Relaxed crystal structures

EuSiN2 (P21/c), relaxed in PBE:
{"group": "P2_1/c", "cell": {"a": 5.956, "b": 7.173, "c": 5.535, "beta": 111.84}, "sites": [["Eu", "4e", 0.3432, 0.5709, 0.1812], ["Si", "4e", 0.1105, 0.1428, 0.0693], ["N", "4e", 0.205, 0.5942, 0.5707], ["N", "4e", 0.2286, 0.2206, 0.3881]]}

Eu3Ta2O3N4 (I4/mmm), relaxed in PBE:
{"group": "I4/mmm", "cell": {"a": 4.104, "c": 19.941}, "sites": [["Eu", "2b", 0, 0, 0.5], ["Eu", "4e", 0, 0, 0.3202], ["Ta", "4e", 0, 0, 0.1014], ["O", "2a", 0, 0, 0], ["N", "8g", 0, 0.5, 0.1007], ["O", "4e", 0, 0, 0.2037]]}

Eu3W2N7 (I4/mmm), relaxed in PBE:
{"group": "I4/mmm", "cell": {"a": 3.979, "c": 20.302}, "sites": [["Eu", "2b", 0, 0, 0.5], ["Eu", "4e", 0, 0, 0.3152], ["W", "4e", 0, 0, 0.1008], ["N", "2a", 0, 0, 0], ["N", "8g", 0, 0.5, 0.098], ["N", "4e", 0, 0, 0.1991]]}

EuNbN2 (R-3m), relaxed in PBE:
{"group": "R-3m", "cell": {"a": 3.256, "c": 16.793}, "sites": [["Eu", "3a", 0, 0, 0], ["Nb", "3b", 0, 0, 0.5], ["N", "6c", 0, 0, 0.2362]]}

SrNbN2 (R-3m), no spin, relaxed in PBE:
{"group": "R-3m", "cell": {"a": 3.244, "c": 17.628}, "sites": [["Sr", "3a", 0, 0, 0], ["Nb", "3b", 0, 0, 0.5], ["N", "6c", 0, 0, 0.2325]]}

EuMoN2 (R-3m), relaxed in PBE:
{"group": "R-3m", "cell": {"a": 3.219, "c": 16.462}, "sites": [["Eu", "3a", 0, 0, 0], ["Mo", "3b", 0, 0, 0.5], ["N", "6c", 0, 0, 0.2355]]}

EuVN2 (R-3m), relaxed in PBE:
{"group": "R-3m", "cell": {"a": 3.145, "c": 16.268}, "sites": [["Eu", "3a", 0, 0, 0], ["V", "3b", 0, 0, 0.5], ["N", "6c", 0, 0, 0.2331]]}

EuMoCN (R3m), relaxed in PBE:
{"group": "R3m", "cell": {"a": 3.227, "c": 16.731}, "sites": [["Eu", "3a", 0, 0, 0], ["Mo", "3a", 0, 0, 0.5001], ["N", "3a", 0, 0, 0.2376], ["C", "3a", 0, 0, 0.7659]]}

Eu2NbMoN4 (P2/m), relaxed in PBE:
{"group": "P2/m", "cell": {"a": 5.611, "b": 3.24, "c": 5.845, "beta": 108.7}, "sites": [["Nb", "1a", 0, 0, 0], ["Mo", "1e", 0.5, 0.5, 0], ["Eu", "1f", 0, 0.5, 0.5], ["Eu", "1g", 0.5, 0, 0.5], ["N", "2m", 0.2635, 0, 0.7922], ["N", "2n", 0.7652, 0.5, 0.7913]]}

EuMoN2 (P63/mmc), relaxed in PBE:
{"group": "P6_3/mmc", "cell": {"a": 3.088, "c": 11.827}, "sites": [["Eu", "2a", 0, 0, 0], ["Mo", "2d", "1/3", "2/3", 0.75], ["N", "4f", "1/3", "2/3", 0.1455]]}

Eu2NbMoN4 (Pmma), relaxed in PBE:
{"group": "Pmma", "cell": {"a": 11.554, "b": 3.157, "c": 5.467}, "sites": [["Eu", "2a", 0, 0, 0], ["Eu", "2d", 0, 0.5, 0.5], ["Nb", "2e", 0.25, 0, 0.333], ["Mo", "2f", 0.25, 0.5, 0.8344], ["N", "4i", 0.1425, 0, 0.6688], ["N", "4j", 0.1416, 0.5, 0.1648]]}
